Relaxed surfaces of HfCrSbO6 (Pnc2)

Miller indices refer to the conventional cell with roughly a = 5.1 Å, b = 4.7 Å, c = 16.9 Å. A slab's termination, or an adsorbate's site, needn't be the most stable one. Unless it was free, the lattice is the bulk crystal's, which may come from another functional.

A (013) slab (12 Cr, 12 Hf, 72 O and 12 Sb atoms), relaxed in r2SCAN+U with the first 36 atoms held:
108
Lattice="5.1354 0 0 0 21.9403 0 0 0 24.6986" pbc="T T F"
O 1.734 6.129 11.125
O 3.443 9.771 11.09
O 3.401 17.099 11.125
O 1.692 20.742 11.09
O 3.476 2.463 11.163
O 1.66 13.433 11.163
Sb 0 1.582 11.785
Hf 0 5.202 11.755
Cr 0 8.904 11.792
Sb 0 12.552 11.785
Hf 0 16.172 11.755
Cr 0 19.874 11.792
O 0.894 3.374 11.925
O 0.817 10.765 11.915
O 4.241 14.344 11.925
O 4.318 21.735 11.915
O 4.232 7.129 11.957
O 0.903 18.099 11.957
O 1.66 1.139 12.769
O 3.401 4.76 12.785
O 1.692 8.379 12.778
O 3.476 12.109 12.769
O 1.734 15.73 12.785
O 3.443 19.349 12.778
Cr 2.568 2.949 12.913
Sb 2.568 6.603 12.911
Hf 2.568 10.276 12.924
Cr 2.568 13.919 12.913
Sb 2.568 17.573 12.911
Hf 2.568 21.246 12.924
O 4.241 2.059 13.518
O 0.894 13.029 13.518
O 0.903 5.767 13.609
O 4.318 9.378 13.597
O 4.232 16.737 13.609
O 0.817 20.348 13.597
O 3.561 5.516 7.496
O 1.574 16.486 7.496
O 1.589 1.686 7.607
O 1.598 9.192 7.61
O 3.547 12.656 7.607
O 3.537 20.162 7.61
O 4.346 2.766 8.204
O 0.931 6.34 8.163
O 0.789 13.736 8.204
O 4.205 17.31 8.163
Sb 5.043 4.61 8.28
Hf 0.062 8.196 8.285
O 4.207 10.074 8.335
Sb 0.092 15.58 8.28
Hf 5.073 19.166 8.285
O 0.928 21.044 8.335
Cr 0.115 0.896 8.351
Cr 5.02 11.866 8.351
O 1.634 4.138 9.077
O 3.359 7.748 9.137
O 3.502 15.108 9.077
O 1.776 18.718 9.137
O 3.474 0.373 9.25
Hf 2.574 2.25 9.189
Cr 2.561 5.934 9.216
O 1.661 11.344 9.25
Hf 2.561 13.22 9.189
Cr 2.574 16.904 9.216
Sb 2.543 9.591 9.3
Sb 2.592 20.562 9.3
O 0.846 1.374 10.035
O 4.189 5.059 9.955
O 0.874 8.661 10.046
O 4.29 12.345 10.035
O 0.946 16.029 9.955
O 4.261 19.631 10.046
O 1.64 3.177 14.606
O 3.495 14.147 14.606
O 3.396 6.837 14.687
O 1.622 10.499 14.725
O 1.74 17.807 14.687
O 3.513 21.469 14.725
Hf 5.105 2.152 15.41
Hf 0.03 13.122 15.41
O 0.912 0.384 15.529
Cr 5.056 5.959 15.452
O 0.759 7.751 15.507
Sb 5.124 9.547 15.468
O 4.223 11.354 15.529
Cr 0.08 16.929 15.452
O 4.377 18.721 15.507
Sb 0.012 20.517 15.468
O 4.169 4.144 15.587
O 0.967 15.114 15.587
Sb 2.443 3.65 16.297
Sb 2.693 14.62 16.297
O 3.39 1.813 16.445
O 1.608 5.427 16.441
O 3.425 9.157 16.418
Cr 2.472 10.891 16.385
O 1.745 12.783 16.445
O 3.528 16.397 16.441
O 1.71 20.127 16.418
Cr 2.663 21.862 16.385
Hf 2.611 7.268 16.472
Hf 2.524 18.238 16.472
O 0.978 2.792 17.132
O 4.157 6.365 17.102
O 0.984 9.983 17.093
O 4.158 13.762 17.132
O 0.978 17.336 17.102
O 4.151 20.953 17.093

A (010) slab (12 Cr, 12 Hf, 72 O and 12 Sb atoms), relaxed in r2SCAN+U:
108
Lattice="5.1354 0 0 0 16.924 0 0 0 33.4414" pbc="T T F"
O 1.649 16.669 7.519
O 4.172 0.6 7.623
Hf 0.104 16.142 8.605
Sb 2.672 0.787 8.792
O 0.911 14.577 9.749
O 3.45 16.196 9.744
O 0.948 0.61 9.811
O 3.53 2.22 9.795
O 1.016 3.271 9.819
O 3.52 13.455 9.809
Cr 0.068 2.01 10.925
Cr 2.556 14.866 10.868
Hf 2.491 3.662 10.963
Sb 5.028 13.311 10.954
O 4.38 3.495 11.923
O 1.615 13.415 11.868
O 4.192 14.711 11.994
O 1.739 2.187 12.059
O 1.684 5.141 12.124
O 4.333 11.825 12.063
O 4.224 0.699 12.176
O 4.133 6.236 12.157
O 1.736 16.268 12.162
O 1.558 10.568 12.285
Sb 5.125 4.87 13.12
Hf 2.553 12.001 13.125
Sb 2.59 0.848 13.263
Cr 2.654 6.45 13.299
Hf 0.01 16.029 13.253
Cr 0.098 10.487 13.394
O 0.891 6.285 14.235
O 0.903 0.705 14.298
O 3.475 5.04 14.281
O 3.397 16.287 14.331
O 0.79 3.537 14.409
O 3.449 10.61 14.376
O 0.813 11.958 14.353
O 3.427 2.179 14.46
O 3.44 7.875 14.46
O 0.927 9.147 14.538
O 3.416 13.448 14.506
O 0.846 14.69 14.524
Cr 5.116 1.995 15.527
Hf 2.509 3.738 15.539
Cr 2.534 14.943 15.535
Hf 0.011 7.513 15.586
Sb 2.587 9.34 15.612
Sb 5.066 13.227 15.559
O 1.675 2.172 16.623
O 4.285 3.471 16.619
O 1.747 7.829 16.648
O 1.597 13.512 16.61
O 4.189 14.696 16.592
O 4.252 9.15 16.662
O 4.252 0.688 16.779
O 1.597 5.05 16.831
O 4.189 6.234 16.849
O 1.675 10.634 16.819
O 4.285 11.933 16.822
O 1.747 16.291 16.793
Sb 2.587 0.878 17.829
Sb 5.066 4.765 17.883
Cr 2.534 6.481 17.907
Cr 5.116 10.457 17.914
Hf 2.509 12.2 17.902
Hf 0.011 15.975 17.856
O 0.927 0.685 18.903
O 3.416 4.986 18.935
O 0.846 6.228 18.917
O 3.427 10.641 18.982
O 0.79 11.999 19.032
O 3.44 16.337 18.981
O 3.449 2.148 19.065
O 0.813 3.496 19.088
O 3.397 7.825 19.11
O 0.903 9.167 19.144
O 3.475 13.502 19.161
O 0.891 14.747 19.207
Cr 0.098 2.025 20.047
Cr 2.654 14.912 20.142
Hf 0.01 7.567 20.188
Sb 2.59 9.31 20.178
Hf 2.553 3.539 20.316
Sb 5.125 13.332 20.321
O 1.558 2.106 21.156
O 1.736 7.806 21.28
O 4.224 9.161 21.266
O 1.684 13.603 21.318
O 4.133 14.698 21.285
O 4.333 3.363 21.378
O 4.192 6.249 21.447
O 1.739 10.649 21.382
O 4.38 11.957 21.519
O 1.615 4.953 21.574
Sb 5.028 4.849 22.487
Cr 0.068 10.472 22.516
Hf 2.491 12.124 22.478
Cr 2.556 6.404 22.573
O 3.52 4.993 23.633
O 0.948 9.072 23.63
O 3.53 10.682 23.646
O 1.016 11.733 23.622
O 0.911 6.115 23.692
O 3.45 7.734 23.698
Sb 2.672 9.249 24.649
Hf 0.104 7.68 24.837
O 4.172 9.062 25.819
O 1.649 8.207 25.922

A (113) slab (16 Cr, 16 Hf, 96 O and 16 Sb atoms), relaxed in r2SCAN+U with the first 60 atoms held:
144
Lattice="6.9306 0 0 2.4457 19.8358 0 0 0 26.3829" pbc="T T F"
O 5.54 11.793 10.972
O 8.57 18.456 10.992
O 2.397 5.246 11.051
Cr 2.786 1.945 11.435
Sb 4.348 5.248 11.433
Hf 5.911 8.572 11.444
Cr 7.474 11.863 11.435
Sb 2.106 15.166 11.433
Hf 3.669 18.49 11.444
O 6.3 4.907 11.605
O 2.477 11.419 11.583
O 5.698 18.072 11.62
O 4.243 3.259 11.807
O 7.448 9.873 11.837
O 3.583 16.433 11.825
Hf 6.251 2.799 11.957
Cr 0.883 6.155 11.987
Sb 2.446 9.452 11.982
Hf 4.008 12.717 11.957
Cr 5.571 16.073 11.987
Sb 7.134 19.369 11.982
O 1.328 2.875 12.434
O 4.374 9.515 12.423
O 7.56 16.093 12.381
O 6.045 0.874 12.608
O 2.221 7.582 12.556
O 5.397 14.192 12.64
O 3.332 0.703 12.889
O 6.476 7.311 12.998
O 2.62 13.998 12.958
O 4.169 5.561 13.385
O 7.251 12.209 13.389
O 3.478 18.797 13.463
O 7.665 18.628 13.739
O 1.402 5.329 13.765
O 4.571 11.962 13.795
O 2.415 9.994 13.914
O 5.444 16.657 13.934
O 6.202 3.447 13.994
Cr 6.591 0.146 14.377
Sb 1.223 3.449 14.375
Hf 2.786 6.773 14.386
Cr 4.348 10.064 14.377
Sb 5.911 13.367 14.375
Hf 7.474 16.691 14.386
O 3.175 3.109 14.548
O 6.282 9.62 14.526
O 2.573 16.273 14.562
O 1.118 1.46 14.75
O 4.322 8.074 14.779
O 7.388 14.634 14.768
Hf 3.125 1 14.899
Cr 4.688 4.356 14.93
Sb 6.251 7.653 14.924
Hf 7.814 10.918 14.899
Cr 2.446 14.274 14.93
Sb 4.008 17.571 14.924
O 4.434 14.294 15.324
O 5.133 1.077 15.377
O 1.249 7.716 15.365
O 0.468 2.675 7.641
O 3.597 9.145 7.595
O 6.663 15.855 7.617
O 4.632 2.428 7.925
O 7.714 8.854 7.881
O 1.969 13.669 7.939
O 3.936 15.592 7.922
O 2.369 0.438 8.023
O 5.559 7.001 8.061
O 5.725 13.15 8.439
Hf 4.279 0.635 8.535
Cr 5.964 3.617 8.522
O 2.461 6.635 8.5
Hf 2.212 10.134 8.467
Cr 3.725 13.783 8.518
O 8.787 19.801 8.546
Sb 7.395 7.085 8.555
O 7.408 5.092 8.664
O 3.694 11.688 8.726
Sb 5.278 16.757 8.655
O 6.684 18.246 8.749
Hf 7.365 14.424 8.811
Sb 0.905 1.305 8.917
Cr 4.095 7.92 8.926
Hf 2.434 4.583 9.108
Sb 5.569 11.293 9.107
Cr 8.636 17.874 9.153
O 7.512 11.293 9.373
O 3.761 17.884 9.409
O 4.43 4.687 9.476
O 5.399 9.384 9.589
O 2.26 2.68 9.714
O 8.537 16.012 9.722
O 6.471 2.461 9.969
O 2.701 9.084 10.073
O 5.811 15.671 10.142
O 3.491 14.003 10.445
O 4.178 0.775 10.527
O 7.328 7.353 10.486
O 1.405 0.569 10.749
O 4.554 7.109 10.832
O 7.755 13.73 10.805
O 6.005 5.796 15.506
O 2.262 12.411 15.592
O 5.318 18.943 15.555
O 2.616 18.732 15.848
O 3.327 5.518 15.897
O 6.413 12.218 15.884
O 1.011 3.845 16.287
O 4.116 10.456 16.262
O 7.237 17.076 16.355
O 5.206 3.526 16.685
O 1.438 10.141 16.692
O 4.498 16.809 16.661
O 6.252 8.2 16.88
O 2.293 14.894 16.949
O 3.113 1.67 16.99
Sb 5.071 1.631 17.238
Cr 1.286 8.242 17.216
Hf 4.366 14.849 17.261
Sb 2.689 11.621 17.42
Cr 5.828 18.202 17.436
Hf 6.493 5.027 17.52
O 3.165 7.803 17.649
O 6.367 14.427 17.633
O 6.962 1.274 17.678
Cr 1.524 2.787 17.808
Sb 3.119 5.797 17.814
O 1.174 6.358 17.835
Hf 4.74 9.387 17.793
Cr 6.363 12.373 17.815
O 4.205 12.899 17.814
Sb 7.706 15.903 17.831
Hf 2.544 18.924 17.843
O 7.362 19.568 17.896
O 8.167 12.515 18.286
O 4.376 19.035 18.311
O 2.832 4.03 18.433
O 4.924 5.897 18.432
O 6.057 10.647 18.412
O 2.152 17.042 18.551
O 7.113 3.684 18.735
O 3.24 10.354 18.744
O 6.241 16.803 18.734

A (011) slab (12 Cr, 12 Hf, 72 O and 12 Sb atoms, net moment 2.2 μB), relaxed in r2SCAN+U with the first 36 atoms held:
108
Lattice="5.1354 0 0 0 17.5523 0 0 0 27.9929" pbc="T T F"
O 3.443 1.761 12.021
Cr 2.568 6.292 11.988
O 1.692 10.537 12.021
Cr 2.568 15.068 11.988
O 0.817 3.006 12.367
O 4.318 11.782 12.367
O 3.476 4.581 12.596
O 1.66 13.357 12.596
O 0.894 5.727 12.904
O 4.241 14.503 12.904
Cr 0 1.257 13.016
Cr 0 10.033 13.016
Hf 2.568 2.972 13.488
O 3.401 7.228 13.543
Hf 2.568 11.748 13.488
O 1.734 16.004 13.543
O 0.903 8.481 13.893
O 4.232 17.257 13.893
O 1.692 1.181 14.13
O 3.443 9.957 14.13
O 4.318 2.427 14.469
Hf 0 6.639 14.497
O 0.817 11.204 14.469
Hf 0 15.416 14.497
Sb 2.568 8.391 14.978
Sb 2.568 17.167 14.978
O 1.66 3.899 15.077
O 3.476 12.675 15.077
O 4.241 5.041 15.399
O 0.894 13.817 15.399
O 1.734 6.657 15.617
O 3.401 15.434 15.617
Sb 0 3.349 16.005
O 4.232 7.913 15.957
Sb 0 12.125 16.005
O 0.903 16.69 15.957
O 3.58 2.804 7.72
O 1.555 11.581 7.72
O 0.861 3.779 7.823
O 4.275 12.555 7.823
O 3.209 5.805 7.904
Cr 2.471 7.334 7.936
O 1.927 14.581 7.904
Cr 2.664 16.11 7.936
O 0.78 7.299 8.193
O 4.355 16.075 8.193
Cr 4.984 2.587 8.654
Cr 0.151 11.363 8.654
Hf 2.479 4.128 8.84
Hf 2.656 12.904 8.84
O 3.417 8.522 8.991
O 1.719 17.298 8.991
O 4.246 0.971 9.502
O 0.889 9.748 9.502
O 1.663 2.379 9.74
O 3.473 11.155 9.74
O 4.28 3.705 9.995
Hf 0.022 7.855 10.002
O 0.855 12.481 9.995
Hf 5.113 16.631 10.002
Sb 2.553 0.871 10.544
O 1.637 5.16 10.52
Sb 2.583 9.647 10.544
O 3.498 13.936 10.52
O 4.23 6.288 10.888
O 0.906 15.064 10.888
O 1.765 7.871 11.074
O 3.37 16.647 11.074
O 0.893 0.319 11.47
Sb 0.012 4.596 11.512
O 4.243 9.095 11.47
Sb 5.123 13.372 11.512
O 3.443 0.557 16.481
Cr 2.552 5.008 16.458
O 1.692 9.333 16.481
Cr 2.584 13.784 16.458
O 0.803 1.766 16.837
O 4.332 10.542 16.837
O 3.466 3.328 17.067
O 1.67 12.105 17.067
Cr 5.08 0.048 17.442
O 0.9 4.458 17.45
Cr 0.056 8.824 17.442
O 4.236 13.234 17.45
O 3.433 5.875 17.917
O 1.702 14.651 17.917
Hf 2.516 1.821 18.069
Hf 2.62 10.597 18.069
O 0.869 7.312 18.208
O 4.266 16.088 18.208
O 3.477 8.712 18.456
O 1.659 17.488 18.456
O 4.263 1.115 18.916
O 0.872 9.891 18.916
Hf 5.094 5.334 19.187
Sb 2.606 7.094 19.158
Hf 0.041 14.11 19.187
Sb 2.53 15.87 19.158
O 1.7 2.37 19.758
O 3.435 11.147 19.758
O 4.442 3.706 20.053
O 0.694 12.482 20.053
O 1.59 5.827 20.176
O 3.545 14.603 20.176
O 4.124 6.8 20.268
O 1.011 15.576 20.268
Sb 5.111 1.979 20.548
Sb 0.024 10.755 20.548
